Relaxed point defects in Li2CdSiS4 (Pmn21)

Each is one defect in a periodic cell, named by the atoms that it adds and removes. Nearby atoms may have rearranged, and its site needn't be the most stable one. Unless it was free, the lattice is the bulk crystal's, which may come from another functional.

One interstitial Cd atom (Cd9Li16S32Si8, charge +2), relaxed in r2SCAN:
65
Lattice="7.6563 6.8023 -6.3439 7.6563 -6.8023 -6.3439 -7.6563 6.8023 -6.3439" pbc="T T T"
S 7.636 4.775 -16.913
S 5.506 7.953 -16.625
Li 5.696 5.661 -15.867
S 11.435 2.041 -13.732
S 3.798 8.788 -13.733
S 3.788 2.045 -13.646
S 6.128 5.751 -13.478
S 1.541 5.656 -13.447
S 7.658 2.687 -13.298
Li 1.731 0.924 -12.859
Li 5.819 0.931 -12.743
Li 9.495 1.136 -12.686
Li 13.373 1.123 -12.688
Si 7.866 4.775 -12.745
Li 1.837 7.961 -12.671
Li 5.756 8.008 -12.649
Cd 5.238 3.72 -12.295
Cd 2.244 3.594 -12.104
S 7.64 -2.013 -10.564
S -0.062 4.764 -10.605
S 7.697 4.788 -10.606
S 9.754 1.159 -10.28
S 5.537 1.315 -10.315
S 2.078 1.376 -10.349
S 2.086 8.021 -10.273
S 5.505 8.021 -10.261
S -2.148 8.004 -10.163
S 3.808 -2.53 -10.127
S 11.464 -2.527 -10.071
S 3.856 4.32 -10.15
Li 1.945 -1.084 -9.611
Li 5.666 -1.093 -9.582
Li 9.585 -1.137 -9.501
Si 11.46 2.171 -9.502
Si 3.828 2.265 -9.462
Cd 7.751 2.485 -9.46
Li -2.008 5.66 -9.503
Li 1.865 5.78 -9.492
Li 5.786 5.78 -9.491
Si 3.793 9.043 -9.507
Si -3.857 9.056 -9.482
Cd 0 9.285 -9.542
Cd -0.175 2.477 -9.425
S 3.798 2.135 -7.374
S 1.905 -1.072 -7.14
S 5.724 -1.062 -7.125
S -5.952 5.497 -7.133
S -1.739 5.524 -7.124
S 1.686 5.633 -7.102
S 5.937 5.627 -7.102
S 7.533 -4.142 -6.964
S 0.02 2.536 -6.909
S 7.587 2.525 -6.929
Si 7.412 -2.046 -6.412
Cd 3.812 -2.523 -6.276
Li 1.904 1.195 -6.252
Li 5.698 1.211 -6.256
Cd -3.84 4.263 -6.323
Cd 3.811 4.448 -6.289
Si -0.002 4.581 -6.334
Si 7.622 4.564 -6.339
S 3.82 -2.589 -3.754
S 2.086 1.203 -3.812
Li 1.984 -1.151 -3.169
Cd -0.063 2.491 -3.208
